Relaxed surfaces of CdSiAs2 (I-42d)

Miller indices refer to the conventional cell with roughly a = 5.9 Å, c = 10.9 Å. A slab's termination, or an adsorbate's site, needn't be the most stable one. Unless it was free, the lattice is the bulk crystal's, which may come from another functional.

A (101) slab (24 As, 12 Cd and 12 Si atoms), relaxed in r2SCAN with the first 22 atoms held:
48
Lattice="5.9167 0 0 0 12.4407 0 0 0 29.9941" pbc="T T F"
Cd 2.958 3.406 11.744
Cd 0 9.627 11.744
As 1.24 1.5 12.395
As 4.198 7.72 12.395
Cd 0 5.813 13.045
Cd 2.958 12.033 13.045
As 4.438 3.792 13.907
As 1.479 10.013 13.907
Si 0 1.999 14.346
Si 2.958 8.22 14.346
As 4.677 0.093 14.997
As 1.719 6.313 14.997
Si 2.958 4.406 15.648
Si 0 10.627 15.648
As 1.479 2.613 16.087
As 4.438 8.834 16.087
Cd 2.958 0.593 16.949
Cd 0 6.813 16.949
As 4.198 4.906 17.599
As 1.24 11.126 17.599
Cd 0 2.999 18.25
Cd 2.958 9.22 18.25
As 5.024 11.217 7.481
Cd 5.639 8.739 8.29
Cd 2.08 3.067 8.352
As 1.14 0.144 8.534
As 4.423 6.392 8.462
Si 3.167 11.089 9.093
Si 0.128 4.698 9.157
As 4.57 2.861 9.695
As 1.932 9.105 9.695
Si 3.093 7.129 10.353
Si 5.827 0.964 10.465
As 1.499 5.47 10.949
As 4.386 11.661 10.998
As 4.457 0.935 19.045
As 1.428 7.186 18.996
Si 2.868 5.442 19.529
Si 0.135 11.717 19.641
As 1.612 3.544 20.299
As 4.89 9.742 20.299
Si 3.086 1.708 20.837
Si 0.208 7.757 20.901
As 1.465 0.014 21.532
As 4.098 6.262 21.46
Cd 5.039 3.339 21.642
Cd 2.681 10.107 21.704
As 2.066 7.629 22.513
